Relaxed crystal structures

InVCl3 (R-3), relaxed in r2SCAN+U+rVV10:
{"group": "R-3", "cell": {"a": 6.326, "c": 23.199}, "sites": [["In", "6c", 0, 0, 0.1367], ["V", "6c", 0, 0, 0.3331], ["Cl", "18f", 0.0012, 0.3569, 0.0614]]}

VWCl6 (P2/m), relaxed in r2SCAN+U+rVV10:
{"group": "P2/m", "cell": {"a": 6.179, "b": 10.578, "c": 6.138, "beta": 109.34}, "sites": [["W", "2i", 0, 0.1669, 0], ["V", "2j", 0.5, 0.3358, 0], ["Cl", "2m", 0.2364, 0, 0.2483], ["Cl", "2n", 0.7277, 0.5, 0.2329], ["Cl", "4o", 0.2564, 0.33, 0.2342], ["Cl", "4o", 0.7442, 0.1771, 0.2338]]}

VCl2 (P-31c), relaxed in r2SCAN+U+rVV10:
{"group": "P-31c", "cell": {"a": 6.123, "c": 11.79}, "sites": [["V", "4f", "1/3", "2/3", 0.9895], ["V", "2c", "1/3", "2/3", 0.25], ["Cl", "12i", 0.3251, 0.9835, 0.1209]]}

TiV2Cl6 (P-31c), relaxed in r2SCAN+U+rVV10:
{"group": "P-31c", "cell": {"a": 6.13, "c": 12.202}, "sites": [["V", "4f", "1/3", "2/3", 0.9894], ["Ti", "2c", "1/3", "2/3", 0.25], ["Cl", "12i", 0.3274, 0.9855, 0.1173]]}

V2MoCl7 (C2/m), relaxed in r2SCAN+U+rVV10:
{"group": "C2/m", "cell": {"a": 6.079, "b": 24.739, "c": 6.012, "beta": 89.1}, "sites": [["V", "4g", 0, 0.0697, 0], ["V", "4g", 0, 0.3573, 0], ["Mo", "4h", 0, 0.359, 0.5], ["Cl", "4i", 0.8384, 0, 0.2319], ["Cl", "8j", 0.34, 0.0712, 0.245], ["Cl", "8j", 0.8275, 0.1439, 0.2408], ["Cl", "8j", 0.3426, 0.2085, 0.2579]]}

V2MoCl6 (C2/c), relaxed in r2SCAN+U+rVV10:
{"group": "C2/c", "cell": {"a": 6.208, "b": 10.636, "c": 12.8, "beta": 99.05}, "sites": [["Mo", "4e", 0, 0.3394, 0.25], ["V", "8f", 0.0017, 0.3296, 0.9945], ["Cl", "8f", 0.8566, 0.4949, 0.1075], ["Cl", "8f", 0.8694, 0.1706, 0.1152], ["Cl", "8f", 0.3561, 0.3308, 0.1131]]}

VReCl6 (P-31c), relaxed in r2SCAN+U+rVV10:
{"group": "P-31c", "cell": {"a": 6.008, "c": 11.711}, "sites": [["Re", "2a", 0, 0, 0.25], ["V", "2c", "1/3", "2/3", 0.25], ["Cl", "12i", 0.3184, 0.9971, 0.1314]]}

VTcCl6 (P-31c), relaxed in r2SCAN+U+rVV10:
{"group": "P-31c", "cell": {"a": 5.995, "c": 11.688}, "sites": [["Tc", "2a", 0, 0, 0.25], ["V", "2c", "1/3", "2/3", 0.25], ["Cl", "12i", 0.3189, 0.9961, 0.1313]]}

VTcCl6 (P-1), relaxed in r2SCAN+U+rVV10:
{"group": "P-1", "cell": {"a": 10.614, "b": 6.047, "c": 6.574, "alpha": 62.81, "beta": 74.99, "gamma": 90.32}, "sites": [["V", "2i", 0.8316, 0.0098, 0.985], ["Tc", "2i", 0.7457, 0.7341, 0.5127], ["Cl", "2i", 0.9525, 0.0458, 0.2475], ["Cl", "2i", 0.6345, 0.0237, 0.2593], ["Cl", "2i", 0.7947, 0.5598, 0.251], ["Cl", "2i", 0.7077, 0.9539, 0.7424], ["Cl", "2i", 0.5593, 0.4654, 0.7431], ["Cl", "2i", 0.875, 0.4705, 0.7465]]}

VReCl6 (P-1), relaxed in r2SCAN+U+rVV10:
{"group": "P-1", "cell": {"a": 10.632, "b": 6.056, "c": 6.574, "alpha": 62.72, "beta": 75.06, "gamma": 90.32}, "sites": [["V", "2i", 0.8316, 0.0107, 0.9839], ["Re", "2i", 0.747, 0.7372, 0.5093], ["Cl", "2i", 0.9518, 0.0461, 0.2487], ["Cl", "2i", 0.6342, 0.0244, 0.258], ["Cl", "2i", 0.7951, 0.5597, 0.2501], ["Cl", "2i", 0.7077, 0.954, 0.7399], ["Cl", "2i", 0.5602, 0.4667, 0.7421], ["Cl", "2i", 0.8753, 0.4735, 0.7442]]}

VTcCl6 (P-1), relaxed in r2SCAN+U+rVV10:
{"group": "P-1", "cell": {"a": 10.627, "b": 6.067, "c": 6.686, "alpha": 63.38, "beta": 74.88, "gamma": 90.13}, "sites": [["V", "2i", 0.8351, 0.0212, 0.9613], ["Tc", "2i", 0.7422, 0.7315, 0.5219], ["Cl", "2i", 0.9471, 0.0448, 0.2462], ["Cl", "2i", 0.6391, 0.0218, 0.2561], ["Cl", "2i", 0.7947, 0.5721, 0.2492], ["Cl", "2i", 0.702, 0.9612, 0.7366], ["Cl", "2i", 0.5571, 0.4671, 0.7456], ["Cl", "2i", 0.8758, 0.4803, 0.742]]}
